Relaxed point defects in Rb2ZnGeTe4 (C2/c)

Each is one defect in a periodic cell, named by the atoms that it adds and removes. Nearby atoms may have rearranged, and its site needn't be the most stable one. Unless it was free, the lattice is the bulk crystal's, which may come from another functional.

Zn in place of one Te atom (Ge8Rb16Te31Zn9, charge +2), relaxed in r2SCAN:
64
Lattice="0 -11.8865 0 -12.0687 0 0.0522 3.0963 0 -16.9541" pbc="T T T"
Te 2.005 -9.242 -15.728
Te -6.583 -6.74 -15.665
Te -3.729 -3.765 -15.686
Te -0.282 -1.03 -15.653
Rb 2.54 -4.072 -15.339
Rb -3.884 -9.593 -15.204
Rb -0.969 -6.486 -15.241
Rb -6.465 -0.952 -15.174
Zn -8.046 -8.393 -14.329
Ge 0.786 -11.034 -14.238
Ge -5.239 -5.125 -14.101
Zn -2.215 -2.168 -14.063
Te -0.91 -9.615 -12.882
Te -9.637 -0.699 -12.863
Te -3.712 -0.513 -12.784
Zn 2.252 -7.433 -12.695
Te -3.721 -6.734 -12.65
Te -6.911 -3.762 -12.685
Te -0.546 -3.78 -12.706
Te -6.774 -9.41 -12.376
Zn -5.175 -2.138 -11.425
Ge -8.334 -11.092 -11.159
Ge -2.18 -5.108 -11.239
Zn 0.546 -8.392 -11.131
Rb -0.753 -0.764 -10.366
Rb -3.954 -9.999 -10.061
Rb -6.385 -6.331 -10.06
Rb -9.988 -4.082 -10.122
Te -6.959 -0.893 -9.767
Te -0.913 -6.789 -9.697
Te -3.664 -3.635 -9.73
Te -9.992 -9.871 -9.583
Te 0.996 -2.103 -7.259
Te -1.86 -10.782 -7.189
Te -4.995 -7.988 -7.186
Te -8.031 -4.926 -7.121
Rb 0.857 -7.983 -6.623
Rb -5.274 -2.198 -6.648
Rb -8.218 -11.242 -6.476
Rb -2.18 -5.229 -6.447
Ge -0.661 -0.745 -5.797
Ge -6.7 -6.691 -5.727
Zn -3.71 -9.669 -5.493
Zn -9.834 -3.727 -5.432
Te -8.303 -8.166 -4.381
Te -2.292 -2.155 -4.423
Te -5.212 -11.351 -4.293
Te -11.274 -11.068 -4.206
Te -5.282 -5.125 -4.162
Te -11.273 -5.358 -4.088
Te -2.131 -8.136 -4.007
Te -8.213 -2.217 -3.987
Zn -6.681 -9.715 -2.981
Zn -0.702 -3.665 -2.929
Ge -3.789 -6.706 -2.67
Ge -9.843 -0.756 -2.655
Rb -2.297 -11.188 -1.934
Rb -8.257 -5.3 -1.92
Rb -11.197 -8.189 -1.798
Rb -5.369 -2.002 -1.724
Te -8.511 -10.89 -1.275
Te -2.652 -4.8 -1.301
Te -5.335 -8.176 -1.201
Te -11.536 -1.986 -1.136

Zn in place of one Te atom (Ge8Rb16Te31Zn9, charge -2), relaxed in r2SCAN:
64
Lattice="0 -11.8865 0 -12.0687 0 0.0522 3.0963 0 -16.9541" pbc="T T T"
Te 2.699 -10.215 -15.759
Te -3.717 -3.806 -15.772
Te -6.287 -7.116 -15.744
Te -0.417 -1.054 -15.605
Rb 2.236 -3.713 -15.195
Rb -6.346 -0.844 -15.187
Rb -3.581 -9.799 -15.051
Rb -0.786 -6.512 -15.025
Zn -8.148 -8.344 -14.177
Ge -5.443 -5.103 -14.101
Zn -2.33 -2.279 -14.086
Ge 1.174 -11.495 -14.024
Te -9.679 -6.581 -13.016
Te -0.516 -9.807 -12.907
Te -3.652 -6.786 -12.768
Te -3.712 -0.624 -12.674
Te -6.578 -9.675 -12.545
Te -0.674 -3.704 -12.542
Te -7.768 -2.748 -12.451
Zn -9.218 -0.64 -12.473
Zn 1.024 -8.165 -11.526
Zn -5.491 -1.88 -11.257
Ge -2.321 -5.189 -11.2
Ge -8.196 -10.963 -10.918
Rb -6.774 -6.537 -10.617
Rb -3.634 -9.656 -10.383
Rb -0.737 -0.667 -10.428
Rb -10.144 -4.458 -10.103
Te -0.843 -6.862 -9.798
Te -4.067 -3.842 -9.786
Te -9.535 -9.174 -9.488
Te -6.375 -0.204 -9.35
Te -5.155 -8.103 -7.266
Te 0.956 -2.099 -7.316
Te -2.067 -10.976 -7.22
Te -7.946 -4.884 -7.177
Rb 0.645 -8.218 -6.666
Rb -2.293 -5.324 -6.697
Rb -5.231 -2.183 -6.664
Rb -8.284 -11.158 -6.473
Ge -6.741 -6.717 -5.773
Ge -0.716 -0.804 -5.811
Zn -3.865 -9.739 -5.544
Zn -9.811 -3.756 -5.531
Te -8.349 -8.117 -4.351
Te 0.767 -5.441 -4.35
Te -2.307 -2.279 -4.438
Te -5.272 -11.379 -4.157
Te 0.673 -11.123 -4.211
Te -5.282 -5.163 -4.2
Te -2.211 -8.239 -4.093
Te -8.217 -2.237 -4.035
Zn -0.674 -3.798 -3.007
Zn -6.744 -9.678 -2.92
Ge -3.806 -6.771 -2.712
Ge -9.843 -0.783 -2.673
Rb -2.313 -11.287 -1.788
Rb -8.374 -5.289 -1.802
Rb -5.251 -2.242 -1.666
Rb -11.595 -7.931 -1.51
Te -8.717 -10.748 -1.319
Te -2.479 -5.022 -1.319
Te -5.399 -8.091 -1.176
Te -11.388 -2.241 -1.197

Zn in place of one Te atom (Ge8Rb16Te31Zn9, charge -4), relaxed in r2SCAN:
64
Lattice="0 -11.8865 0 -12.0687 0 0.0522 3.0963 0 -16.9541" pbc="T T T"
Te 2.522 -10.042 -15.77
Te -3.744 -3.773 -15.823
Te -6.387 -6.992 -15.662
Te -0.49 -0.932 -15.565
Rb -6.5 -0.834 -15.357
Rb -0.787 -6.606 -15.214
Rb 2.084 -3.622 -15.084
Rb -3.647 -9.74 -15.003
Zn -8.225 -8.268 -14.14
Ge -5.457 -4.992 -14.078
Zn -2.379 -2.243 -14.118
Ge 1.149 -11.437 -13.99
Te 2.289 -6.551 -13.002
Te -3.678 -6.749 -12.79
Te -0.532 -9.848 -12.722
Te -3.837 -0.617 -12.748
Te -0.718 -3.714 -12.6
Te -6.677 -9.681 -12.541
Te -7.806 -2.702 -12.448
Zn -9.243 -0.58 -12.436
Zn 1.002 -8.144 -11.408
Ge -2.34 -5.185 -11.211
Zn -5.558 -1.851 -11.249
Ge -8.255 -10.933 -10.83
Rb -6.782 -6.5 -10.637
Rb -3.683 -9.628 -10.39
Rb -1.09 -0.914 -10.327
Rb 1.847 -4.398 -10.124
Te -0.864 -6.808 -9.757
Te -4.035 -3.774 -9.794
Te -9.431 -9.051 -9.407
Te -6.37 -0.169 -9.325
Te 1.046 -2.036 -7.365
Te -2.056 -10.985 -7.302
Te -5.042 -8.04 -7.311
Te -7.944 -4.936 -7.305
Rb 0.561 -8.367 -6.59
Rb -2.336 -5.451 -6.556
Rb -5.346 -2.307 -6.587
Rb -8.323 -11.302 -6.383
Ge -6.669 -6.674 -5.814
Ge -0.635 -0.743 -5.835
Zn -3.756 -9.679 -5.552
Zn -9.688 -3.721 -5.564
Te -2.257 -2.309 -4.591
Te -8.305 -8.163 -4.498
Te -11.239 -5.47 -4.485
Te -5.206 -11.408 -4.32
Te 0.743 -11.191 -4.134
Te -5.252 -5.22 -4.145
Te -2.176 -8.267 -3.985
Te -8.179 -2.299 -3.949
Zn -0.62 -3.858 -3.176
Zn -6.697 -9.739 -3.076
Ge -3.798 -6.816 -2.447
Ge -9.817 -0.871 -2.384
Rb -2.255 -11.39 -1.884
Rb -8.344 -5.385 -1.873
Rb -5.187 -2.253 -1.755
Rb -11.438 -7.97 -1.631
Te -8.379 -10.696 -1.271
Te -2.208 -4.92 -1.321
Te -5.621 -8.307 -1.158
Te -11.608 -2.515 -1.156

Zn in place of one Te atom (Ge8Rb16Te31Zn9, charge +1, atomic moments summing to 0.6 μB), relaxed in r2SCAN:
64
Lattice="0 -11.8865 0 -12.0687 0 0.0522 3.0963 0 -16.9541" pbc="T T T"
Te 2.022 -9.083 -15.738
Te -6.661 -6.707 -15.68
Te -3.667 -3.736 -15.716
Te -0.334 -1.118 -15.682
Rb 2.513 -4.094 -15.313
Rb -0.969 -6.492 -15.222
Rb -3.921 -9.569 -15.147
Rb -6.46 -0.986 -15.142
Ge 0.751 -11.015 -14.298
Zn -8.018 -8.398 -14.333
Ge -5.219 -5.114 -14.133
Zn -2.21 -2.191 -14.096
Te -0.962 -9.606 -12.829
Te -9.65 -0.71 -12.846
Te -3.698 -0.541 -12.787
Zn 2.202 -7.473 -12.744
Te -0.549 -3.781 -12.694
Te -6.922 -3.748 -12.683
Te -3.698 -6.743 -12.623
Te -6.788 -9.406 -12.353
Zn -5.189 -2.145 -11.424
Ge -8.34 -11.12 -11.153
Ge -2.16 -5.127 -11.214
Zn 0.537 -8.394 -11.121
Rb -0.73 -0.754 -10.431
Rb -9.956 -4.066 -10.176
Rb -3.927 -9.989 -10.11
Rb -6.363 -6.313 -10.083
Te -3.639 -3.617 -9.721
Te -6.887 -0.831 -9.719
Te -9.992 -9.884 -9.57
Te -0.832 -6.736 -9.638
Te 0.964 -2.122 -7.283
Te -1.857 -10.784 -7.196
Te -5.008 -7.996 -7.204
Te -8.054 -4.948 -7.127
Rb -5.283 -2.219 -6.658
Rb 0.876 -7.984 -6.626
Rb -8.219 -11.236 -6.488
Rb -2.172 -5.218 -6.456
Ge -0.663 -0.746 -5.802
Ge -6.702 -6.698 -5.734
Zn -3.711 -9.668 -5.51
Zn -9.859 -3.726 -5.448
Te -8.291 -8.168 -4.362
Te -2.292 -2.149 -4.416
Te -5.205 -11.356 -4.307
Te -11.274 -11.071 -4.204
Te -5.292 -5.139 -4.158
Te -11.278 -5.358 -4.08
Te -2.129 -8.142 -4.02
Te -8.223 -2.23 -4
Zn -6.665 -9.729 -2.974
Zn -0.712 -3.67 -2.913
Ge -3.781 -6.714 -2.669
Ge -9.843 -0.767 -2.653
Rb -2.311 -11.171 -1.871
Rb -8.259 -5.296 -1.874
Rb -11.192 -8.199 -1.792
Rb -5.381 -1.99 -1.722
Te -8.497 -10.909 -1.276
Te -2.678 -4.785 -1.311
Te -5.309 -8.202 -1.195
Te -11.533 -1.995 -1.125

Zn in place of one Te atom (Ge8Rb16Te31Zn9, charge -1, atomic moments summing to 0.6 μB), relaxed in r2SCAN:
64
Lattice="0 -11.8865 0 -12.0687 0 0.0522 3.0963 0 -16.9541" pbc="T T T"
Te 2.747 -10.265 -15.699
Te -6.346 -7.026 -15.702
Te -3.697 -3.805 -15.744
Te -0.371 -1.056 -15.559
Rb -6.284 -0.944 -15.261
Rb -3.559 -9.793 -15.15
Rb 2.264 -3.721 -15.239
Rb -0.834 -6.491 -15.069
Zn -8.217 -8.281 -14.191
Ge -5.441 -5.054 -14.071
Zn -2.314 -2.248 -14.067
Ge 1.143 -11.443 -13.972
Te 2.351 -6.545 -13.048
Te -0.562 -9.77 -12.885
Te -3.697 -6.788 -12.769
Te -3.712 -0.575 -12.696
Te -6.551 -9.625 -12.636
Te -0.69 -3.707 -12.543
Zn -9.175 -0.631 -12.525
Te -7.723 -2.73 -12.444
Zn 0.95 -8.102 -11.525
Zn -5.415 -1.91 -11.281
Ge -2.327 -5.2 -11.207
Ge -8.04 -10.939 -10.962
Rb -6.804 -6.572 -10.527
Rb -0.822 -0.725 -10.393
Rb -3.597 -9.615 -10.344
Rb -10.157 -4.384 -10.103
Te -0.88 -6.879 -9.782
Te -4.07 -3.845 -9.807
Te -9.597 -9.336 -9.597
Te -6.336 -0.223 -9.378
Te 0.957 -2.108 -7.3
Te -2.075 -10.978 -7.213
Te -5.175 -8.135 -7.247
Te -7.975 -4.916 -7.181
Rb 0.687 -8.218 -6.687
Rb -2.277 -5.326 -6.652
Rb -5.25 -2.183 -6.645
Rb -8.251 -11.166 -6.452
Ge -6.754 -6.731 -5.765
Ge -0.721 -0.808 -5.804
Zn -3.866 -9.76 -5.524
Zn -9.82 -3.768 -5.515
Te -2.309 -2.28 -4.429
Te -8.353 -8.13 -4.337
Te 0.761 -5.455 -4.337
Te 0.682 -11.126 -4.219
Te -5.28 -5.175 -4.215
Te -5.264 -11.397 -4.128
Te -2.214 -8.245 -4.092
Te -8.218 -2.236 -4.037
Zn -0.676 -3.802 -3.005
Zn -6.742 -9.685 -2.91
Ge -3.804 -6.771 -2.716
Ge -9.849 -0.786 -2.677
Rb -2.288 -11.295 -1.784
Rb -8.366 -5.284 -1.83
Rb -5.227 -2.26 -1.664
Rb -11.596 -7.939 -1.507
Te -8.722 -10.75 -1.322
Te -2.486 -5.024 -1.32
Te -5.405 -8.076 -1.177
Te -11.415 -2.218 -1.202

Zn in place of one Rb atom (Ge8Rb15Te32Zn9, charge +1), loosely relaxed in r2SCAN:
64
Lattice="0 -11.8865 0 -12.0687 0 0.0522 3.0963 0 -16.9541" pbc="T T T"
Te 2.446 -9.802 -15.768
Te -3.512 -3.913 -15.742
Te -0.446 -1.074 -15.654
Te -6.362 -7.106 -15.631
Rb 2.275 -3.806 -15.18
Rb -3.644 -9.858 -15.139
Rb -0.629 -6.606 -15.014
Rb -6.721 -0.687 -15.012
Ge 0.828 -11.159 -14.27
Ge -5.158 -5.253 -14.256
Zn -8.288 -8.211 -13.961
Zn -2.276 -2.281 -13.972
Te -6.814 -3.787 -12.958
Te -0.781 -9.685 -12.924
Te 2.292 -6.539 -12.758
Te 2.314 -0.864 -12.784
Te -3.689 -6.818 -12.725
Te -3.784 -0.633 -12.725
Te -6.701 -9.763 -12.53
Te -0.669 -3.786 -12.493
Zn 0.873 -8.223 -11.433
Zn -5.261 -2.271 -11.414
Ge -8.315 -11.204 -11.148
Ge -2.288 -5.248 -11.139
Rb -0.766 -0.64 -10.471
Rb -6.813 -6.669 -10.435
Rb -3.821 -9.859 -10.308
Rb -9.802 -3.85 -10.251
Te -1.006 -7.061 -9.765
Te -9.939 -9.865 -9.666
Te -3.987 -3.937 -9.685
Te -7.086 -1.13 -9.748
Te 0.761 -2.126 -7.363
Te -4.959 -7.958 -7.322
Te -2.062 -10.896 -7.19
Te -7.971 -4.925 -7.202
Rb 0.872 -8.132 -6.809
Rb -5.151 -1.925 -6.78
Rb -2.085 -5.208 -6.633
Ge -6.704 -6.775 -5.866
Ge -0.764 -0.77 -5.786
Zn -9.845 -3.639 -5.726
Zn -3.701 -9.497 -5.59
Zn -7.514 -11.048 -4.81
Te -8.305 -8.49 -4.606
Te -2.311 -2.251 -4.364
Te -8.289 -1.674 -4.362
Te 0.56 -10.98 -4.218
Te -11.049 -5.341 -4.228
Te -5.425 -5.146 -4.235
Te -5.04 -11.174 -4.061
Te -2.182 -8.076 -3.992
Zn -0.607 -3.765 -3.02
Ge -3.852 -6.619 -2.703
Ge -9.96 -0.589 -2.688
Zn -6.647 -9.559 -2.634
Rb -8.327 -5.207 -1.769
Rb -2.12 -11.387 -1.738
Rb -5.425 -2.133 -1.742
Rb -11.511 -7.865 -1.612
Te -2.555 -4.83 -1.357
Te -8.713 -10.706 -1.243
Te -11.218 -2.256 -1.205
Te -5.481 -7.86 -1.085

Zn in place of one Ge atom (Ge7Rb16Te32Zn9, charge -2), loosely relaxed in r2SCAN:
64
Lattice="0 -11.8865 0 -12.0687 0 0.0522 3.0963 0 -16.9541" pbc="T T T"
Te 2.446 -9.787 -15.785
Te -6.452 -6.895 -15.674
Te -3.502 -3.859 -15.748
Te -0.493 -0.991 -15.681
Rb 2.259 -3.698 -15.091
Rb -3.785 -9.736 -15.032
Rb -0.629 -6.643 -15.018
Rb -6.763 -0.589 -14.918
Ge 0.902 -11.198 -14.232
Ge -5.16 -5.166 -14.243
Zn -2.23 -2.24 -13.978
Zn -8.222 -8.229 -13.919
Te -0.73 -9.672 -12.919
Te -6.765 -3.7 -12.889
Te 2.294 -6.514 -12.806
Te -3.699 -6.75 -12.703
Te -9.705 -0.83 -12.688
Te -3.701 -0.623 -12.652
Te -6.572 -9.695 -12.579
Te -0.611 -3.72 -12.462
Zn 0.935 -8.213 -11.4
Zn -5.215 -2.201 -11.286
Zn -8.218 -11.068 -11.095
Ge -2.255 -5.186 -11.143
Rb -6.893 -6.781 -10.417
Rb -0.547 -0.517 -10.415
Rb -3.822 -9.821 -10.28
Rb -9.673 -3.774 -10.298
Te -0.973 -6.997 -9.802
Te -6.988 -1.084 -9.679
Te -9.864 -9.67 -9.577
Te -3.929 -3.923 -9.646
Te 0.913 -2.123 -7.279
Te -1.988 -10.87 -7.174
Te -5.087 -8.04 -7.241
Te -7.981 -4.903 -7.142
Rb 0.826 -8.065 -6.758
Rb -8.223 -11.2 -6.665
Rb -5.191 -2.101 -6.732
Rb -2.188 -5.274 -6.618
Ge -0.704 -0.768 -5.779
Ge -6.738 -6.713 -5.749
Zn -3.796 -9.676 -5.511
Zn -9.828 -3.734 -5.498
Te -8.349 -8.155 -4.368
Te -2.312 -2.207 -4.386
Te -5.256 -11.332 -4.208
Te 0.735 -11.07 -4.23
Te -11.285 -5.397 -4.193
Te -5.292 -5.131 -4.198
Te -2.186 -8.16 -4.034
Te -8.228 -2.194 -4.039
Zn -6.725 -9.668 -2.91
Zn -0.684 -3.732 -2.943
Ge -3.822 -6.717 -2.673
Ge -9.854 -0.763 -2.657
Rb -2.31 -11.203 -1.842
Rb -8.329 -5.24 -1.844
Rb -11.38 -8.05 -1.666
Rb -5.343 -2.113 -1.739
Te -8.609 -10.833 -1.275
Te -2.568 -4.898 -1.298
Te -5.397 -8.083 -1.144
Te -11.411 -2.152 -1.132

Zn in place of one Ge atom (Ge7Rb16Te32Zn9, charge -1, atomic moments summing to 0.6 μB), relaxed in r2SCAN:
64
Lattice="0 -11.8865 0 -12.0687 0 0.0522 3.0963 0 -16.9541" pbc="T T T"
Te 2.366 -9.745 -15.771
Te -6.472 -6.871 -15.692
Te -3.497 -3.903 -15.735
Te -0.523 -0.955 -15.69
Rb -3.735 -9.723 -15.116
Rb -0.7 -6.602 -15.067
Rb 2.235 -3.667 -15.145
Rb -6.865 -0.532 -15.052
Ge 0.889 -11.211 -14.212
Ge -5.156 -5.199 -14.227
Zn -8.204 -8.228 -13.974
Zn -2.206 -2.284 -14.018
Te -0.72 -9.652 -12.867
Te 2.281 -6.527 -12.853
Te -6.743 -3.658 -12.89
Te -3.747 -0.657 -12.757
Te -3.703 -6.761 -12.668
Te -9.691 -0.827 -12.687
Te -6.559 -9.698 -12.648
Te -0.615 -3.694 -12.435
Zn 0.96 -8.187 -11.292
Zn -5.172 -2.202 -11.188
Zn -8.179 -11.067 -11.123
Ge -2.24 -5.195 -11.133
Rb -6.933 -6.855 -10.354
Rb -9.655 -3.749 -10.256
Rb -0.441 -0.46 -10.33
Rb -3.952 -9.949 -10.209
Te -0.957 -6.988 -9.767
Te -6.922 -1.02 -9.656
Te -9.767 -9.631 -9.568
Te -3.902 -3.929 -9.626
Te 0.908 -2.136 -7.268
Te -1.985 -10.871 -7.182
Te -5.068 -8.02 -7.235
Te -7.985 -4.902 -7.156
Rb 0.813 -8.091 -6.741
Rb -5.196 -2.124 -6.704
Rb -8.223 -11.213 -6.604
Rb -2.179 -5.272 -6.578
Ge -6.743 -6.709 -5.758
Ge -0.712 -0.772 -5.781
Zn -3.795 -9.675 -5.517
Zn -9.824 -3.74 -5.497
Te -8.344 -8.151 -4.369
Te -2.307 -2.204 -4.374
Te -5.252 -11.332 -4.213
Te 0.725 -11.085 -4.224
Te -11.284 -5.402 -4.2
Te -5.3 -5.14 -4.198
Te -8.224 -2.197 -4.053
Te -2.189 -8.162 -4.04
Zn -0.684 -3.741 -2.953
Zn -6.73 -9.675 -2.922
Ge -3.822 -6.717 -2.68
Ge -9.848 -0.77 -2.667
Rb -2.327 -11.207 -1.868
Rb -8.352 -5.235 -1.872
Rb -11.384 -8.046 -1.682
Rb -5.346 -2.11 -1.742
Te -8.619 -10.834 -1.282
Te -2.573 -4.898 -1.302
Te -5.399 -8.09 -1.163
Te -11.379 -2.19 -1.148

Ge in place of one Te atom (Ge9Rb16Te31Zn8, charge -2), relaxed in r2SCAN:
64
Lattice="0 -11.8865 0 -12.0687 0 0.0522 3.0963 0 -16.9541" pbc="T T T"
Te -3.515 -3.976 -15.881
Te 2.408 -9.895 -15.744
Te -6.435 -6.913 -15.703
Te -0.064 -1.263 -15.501
Rb 2.731 -4.135 -15.364
Rb -3.627 -9.66 -15.075
Rb -6.83 -0.511 -15.141
Rb -0.701 -6.72 -14.99
Zn -2.25 -2.34 -14.207
Zn -8.24 -8.219 -14.137
Ge -5.36 -4.919 -14.143
Ge 1.298 -11.487 -13.917
Te -3.792 -0.662 -12.983
Te 2.313 -6.568 -12.891
Te -3.739 -6.747 -12.785
Te -0.497 -9.99 -12.67
Te -6.623 -9.632 -12.626
Te -0.691 -3.807 -12.632
Te -7.867 -2.613 -12.426
Ge -9.763 -0.815 -11.799
Zn 0.988 -8.223 -11.399
Zn -5.478 -1.868 -11.409
Ge -2.326 -5.212 -11.236
Ge -8.142 -10.963 -10.984
Rb -6.776 -6.475 -10.604
Rb -3.603 -9.662 -10.481
Rb -1.207 -1.044 -10.362
Rb -10.206 -4.288 -10.108
Te -4.04 -3.759 -9.857
Te -0.919 -6.892 -9.765
Te -9.393 -9.192 -9.482
Te -6.307 -0.204 -9.459
Te -5.082 -8.057 -7.273
Te 0.956 -2.107 -7.295
Te -2.003 -10.914 -7.216
Te -7.988 -4.924 -7.19
Rb 0.706 -8.176 -6.716
Rb -2.276 -5.308 -6.654
Rb -5.268 -2.198 -6.69
Rb -8.22 -11.177 -6.529
Ge -6.717 -6.716 -5.789
Ge -0.701 -0.784 -5.803
Zn -3.803 -9.696 -5.546
Zn -9.826 -3.783 -5.517
Te -8.32 -8.146 -4.384
Te -2.299 -2.248 -4.43
Te 0.768 -5.452 -4.293
Te -5.219 -11.369 -4.211
Te 0.741 -11.104 -4.237
Te -5.29 -5.159 -4.197
Te -8.19 -2.263 -4.068
Te -2.173 -8.224 -4.033
Zn -6.696 -9.688 -2.957
Zn -0.692 -3.795 -2.983
Ge -3.79 -6.737 -2.696
Ge -9.799 -0.796 -2.706
Rb -2.261 -11.312 -1.79
Rb -8.327 -5.296 -1.847
Rb -11.348 -8.126 -1.614
Rb -5.322 -2.048 -1.589
Te -8.567 -10.863 -1.316
Te -2.573 -4.906 -1.314
Te -5.402 -8.085 -1.199
Te -11.421 -2.149 -1.224

Ge in place of one Te atom (Ge9Rb16Te31Zn8, charge -1, atomic moments summing to 0.6 μB), relaxed in r2SCAN:
64
Lattice="0 -11.8865 0 -12.0687 0 0.0522 3.0963 0 -16.9541" pbc="T T T"
Te -3.565 -3.931 -15.846
Te 2.436 -9.876 -15.715
Te -6.448 -6.895 -15.677
Te -0.043 -1.312 -15.495
Rb 2.737 -4.208 -15.424
Rb -6.787 -0.493 -15.209
Rb -3.646 -9.652 -15.103
Rb -0.687 -6.69 -15.002
Zn -2.241 -2.336 -14.166
Zn -8.242 -8.181 -14.086
Ge -5.366 -4.926 -14.123
Ge 1.249 -11.47 -13.988
Te -3.788 -0.637 -12.964
Te -3.743 -6.756 -12.794
Te 2.302 -6.553 -12.829
Te -0.504 -10.003 -12.702
Te -6.61 -9.626 -12.604
Te -0.684 -3.799 -12.594
Te -7.786 -2.657 -12.532
Ge -9.54 -0.766 -12.025
Zn 0.969 -8.235 -11.377
Zn -5.407 -1.884 -11.363
Ge -2.335 -5.221 -11.229
Ge -8.096 -10.938 -10.932
Rb -6.777 -6.532 -10.511
Rb -3.646 -9.676 -10.424
Rb -1.209 -1.023 -10.314
Rb -10.218 -4.288 -10.045
Te -0.913 -6.888 -9.761
Te -4.04 -3.771 -9.838
Te -9.453 -9.268 -9.463
Te -6.312 -0.248 -9.444
Te -5.086 -8.046 -7.286
Te 0.947 -2.09 -7.312
Te -2.006 -10.904 -7.217
Te -7.991 -4.923 -7.186
Rb 0.698 -8.175 -6.694
Rb -2.285 -5.317 -6.623
Rb -5.271 -2.225 -6.65
Rb -8.238 -11.203 -6.502
Ge -6.718 -6.714 -5.785
Ge -0.705 -0.774 -5.804
Zn -3.809 -9.685 -5.552
Zn -9.845 -3.77 -5.532
Te -2.307 -2.249 -4.451
Te -8.334 -8.157 -4.411
Te 0.758 -5.443 -4.31
Te -5.23 -11.364 -4.233
Te 0.728 -11.087 -4.238
Te -5.298 -5.141 -4.199
Te -8.208 -2.265 -4.066
Te -2.176 -8.211 -4.039
Zn -6.703 -9.681 -2.98
Zn -0.692 -3.782 -3
Ge -3.806 -6.737 -2.708
Ge -9.819 -0.793 -2.715
Rb -2.275 -11.297 -1.809
Rb -8.338 -5.296 -1.832
Rb -11.335 -8.122 -1.656
Rb -5.339 -2.055 -1.613
Te -8.573 -10.859 -1.336
Te -2.587 -4.902 -1.332
Te -5.391 -8.106 -1.2
Te -11.43 -2.146 -1.22

Ge in place of one Rb atom (Ge9Rb15Te32Zn8, charge +1), relaxed in r2SCAN:
64
Lattice="0 -11.8865 0 -12.0687 0 0.0522 3.0963 0 -16.9541" pbc="T T T"
Te 2.581 -9.972 -15.78
Te -3.682 -3.742 -15.716
Te -6.283 -7.154 -15.606
Te -0.523 -1.013 -15.645
Rb 2.238 -3.685 -15.171
Rb -3.592 -9.969 -15.125
Rb -0.723 -6.519 -15.061
Rb -6.631 -0.777 -14.956
Ge 0.856 -11.167 -14.265
Ge -5.205 -5.224 -14.226
Zn -8.257 -8.278 -13.99
Zn -2.323 -2.209 -13.923
Te -0.741 -9.643 -12.952
Te 2.288 -6.55 -12.908
Te -6.847 -3.808 -12.862
Te -3.646 -6.782 -12.776
Te 2.292 -0.856 -12.712
Te -6.664 -9.783 -12.493
Te -0.682 -3.736 -12.53
Te -3.768 -0.62 -12.523
Zn 0.928 -8.195 -11.48
Zn -5.287 -2.304 -11.314
Ge -2.261 -5.227 -11.163
Ge -8.294 -11.201 -11.108
Rb -6.892 -6.723 -10.422
Rb -0.677 -0.583 -10.428
Rb -3.639 -9.634 -10.328
Rb -9.966 -4.04 -10.182
Te -0.874 -6.956 -9.783
Te -9.876 -9.765 -9.659
Te -4.007 -4.049 -9.656
Te -7.206 -1.212 -9.696
Te -5.16 -8.149 -7.305
Te 0.839 -2.045 -7.298
Te -2.089 -10.933 -7.202
Te -7.885 -4.815 -7.163
Rb -4.95 -1.826 -6.923
Rb 0.775 -8.219 -6.755
Rb -2.06 -5.214 -6.604
Ge -6.754 -6.755 -5.844
Ge -7.482 -11.053 -5.681
Ge -0.754 -0.751 -5.747
Zn -3.767 -9.601 -5.588
Zn -9.75 -3.539 -5.62
Te -8.333 -8.429 -4.543
Te -2.3 -2.244 -4.326
Te 0.524 -10.958 -4.158
Te -11.009 -5.318 -4.236
Te -5.358 -5.189 -4.25
Te -8.243 -1.652 -4.241
Te -5.253 -11.229 -4.146
Te -2.189 -8.148 -4.091
Zn -0.553 -3.743 -3.018
Zn -6.788 -9.607 -2.659
Ge -3.814 -6.691 -2.739
Ge -9.971 -0.552 -2.647
Rb -2.274 -11.273 -1.76
Rb -8.204 -5.41 -1.777
Rb -5.308 -2.246 -1.773
Rb -11.733 -7.64 -1.467
Te -2.512 -4.909 -1.372
Te -8.833 -10.59 -1.218
Te -11.232 -2.234 -1.185
Te -5.329 -8.057 -1.129

Ge in place of one Zn atom (Ge9Rb16Te32Zn7, charge +2), loosely relaxed in r2SCAN:
64
Lattice="0 -11.8865 0 -12.0687 0 0.0522 3.0963 0 -16.9541" pbc="T T T"
Te 2.49 -9.792 -15.73
Te -3.518 -3.91 -15.712
Te -6.389 -7.037 -15.608
Te -0.348 -1.099 -15.625
Rb 2.385 -3.837 -15.16
Rb -3.67 -9.801 -15.079
Rb -0.615 -6.638 -14.979
Rb -6.673 -0.696 -14.951
Ge 0.879 -11.161 -14.233
Ge -5.155 -5.23 -14.207
Zn -2.239 -2.271 -13.968
Zn -8.275 -8.169 -13.931
Te -0.754 -9.7 -12.9
Te -6.788 -3.771 -12.875
Te -3.678 -6.803 -12.699
Te 2.308 -6.509 -12.717
Te -9.709 -0.851 -12.677
Te -3.731 -0.612 -12.699
Te -6.666 -9.711 -12.494
Te -0.635 -3.786 -12.509
Zn 0.846 -8.17 -11.437
Zn -5.188 -2.267 -11.397
Ge -8.277 -11.161 -11.131
Ge -2.25 -5.226 -11.148
Rb -6.78 -6.64 -10.375
Rb -0.752 -0.683 -10.426
Rb -3.752 -9.783 -10.269
Rb -9.809 -3.84 -10.226
Te -0.99 -7.028 -9.753
Te -9.94 -9.816 -9.667
Te -3.924 -3.914 -9.669
Te -7.02 -1.08 -9.731
Te 0.862 -2.102 -7.275
Te -2.062 -10.907 -7.168
Te -5.285 -8.202 -7.186
Te -8.027 -4.921 -7.16
Rb 0.809 -8.071 -6.809
Rb -5.111 -2.025 -6.788
Rb -8.269 -11.191 -6.648
Rb -2.167 -5.232 -6.628
Ge -6.729 -6.638 -5.754
Ge -0.728 -0.754 -5.763
Zn -3.756 -9.617 -5.541
Zn -9.84 -3.68 -5.533
Te 0.739 -11.024 -4.271
Te -2.326 -2.169 -4.322
Te -8.383 -8.004 -4.23
Te -11.264 -5.382 -4.244
Te -5.28 -5.081 -4.233
Te -8.14 -2.165 -4.159
Te -5.154 -11.266 -4.032
Te -2.177 -8.176 -4.041
Ge -6.739 -9.584 -2.93
Zn -0.655 -3.731 -2.934
Ge -3.781 -6.656 -2.763
Ge -9.787 -0.743 -2.821
Rb -2.074 -11.333 -1.738
Rb -8.5 -5.023 -1.736
Rb -11.542 -7.842 -1.551
Rb -5.319 -2.179 -1.618
Te -8.55 -10.745 -1.358
Te -2.553 -4.927 -1.287
Te -5.507 -7.973 -1.228
Te -11.259 -2.115 -1.201
